Relaxed point defects in AuRb3S4Ac2 (P21/m)

Each is one defect in a periodic cell, named by the atoms that it adds and removes. Nearby atoms may have rearranged, and its site needn't be the most stable one. Unless it was free, the lattice is the bulk crystal's, which may come from another functional.

One S vacancy (Ac16Au8Rb24S31), relaxed in r2SCAN:
79
Lattice="7.7061 -8.9942 -0.0238 7.7061 8.9942 -0.0238 -2.6312 0 20.0168" pbc="T T T"
Au 6.849 -7.867 -0.013
Au 8.575 -5.621 -0.026
Au 6.849 -3.375 -0.013
Au 6.833 1.125 -0.007
Au 6.833 5.621 -0.007
Rb 5.718 -5.621 2.266
Rb 9.579 -3.344 2.287
Rb 5.749 -1.135 2.29
Rb 13.455 -1.114 2.266
Rb 1.873 1.096 2.311
Rb 9.547 1.124 2.312
Rb 5.721 3.373 2.289
Rb 9.547 5.621 2.312
S 4.423 -3.368 4.589
S 0.571 -1.127 4.62
S 8.278 -1.122 4.597
S 4.429 1.125 4.593
S 12.129 1.12 4.566
S 8.279 3.373 4.59
S 4.429 5.62 4.593
Ac 10.859 -1.126 6.141
Ac 10.858 3.373 6.139
Ac 6.994 -7.89 6.153
Ac 6.994 -3.353 6.153
Ac 3.152 -1.122 6.164
Ac 7.01 1.128 6.155
Ac 3.17 3.373 6.162
Ac 7.01 5.618 6.155
S 5.749 -5.621 7.702
S 1.887 -3.372 7.741
S 9.577 -3.387 7.695
S 5.737 -1.131 7.722
S 1.871 1.139 7.719
S 9.593 1.124 7.717
S 5.719 3.373 7.721
S 5.737 7.877 7.722
Rb 8.316 -5.621 9.98
Rb 4.464 -3.375 9.998
Rb 0.613 -1.125 10.009
Rb 8.319 -1.124 9.986
Rb 4.46 1.125 9.999
Rb 12.17 1.126 9.974
Rb 8.319 3.373 9.985
Rb 4.46 5.621 9.999
S 7.049 -7.87 12.244
S 7.049 -3.372 12.244
S 10.899 -1.125 12.233
S 7.047 1.125 12.244
S 10.899 3.373 12.233
S 7.047 5.621 12.244
S 3.193 -1.124 12.257
S 3.192 3.373 12.257
Ac 5.775 -5.621 13.821
Ac 1.92 -3.373 13.833
Ac 9.626 -3.373 13.811
Ac 5.775 -1.124 13.822
Ac 1.92 1.124 13.834
Ac 9.627 1.124 13.809
Ac 5.775 3.373 13.822
Ac 5.775 7.87 13.822
S 8.357 -5.621 15.388
S 4.501 -3.372 15.378
S 0.65 -1.125 15.413
S 8.356 -1.124 15.389
S 4.502 1.125 15.384
S 12.208 1.124 15.355
S 8.356 3.373 15.389
S 4.502 5.621 15.384
Rb 10.935 -1.122 17.632
Rb 3.236 -5.621 17.656
Rb 7.042 -3.378 17.679
Rb 3.229 -1.127 17.656
Rb -0.665 1.13 17.703
Rb 7.045 1.127 17.677
Rb 3.228 3.373 17.657
Rb 7.045 5.619 17.677
Au 5.943 -1.12 19.971
Au 5.94 3.373 19.983
Au 5.943 7.866 19.971
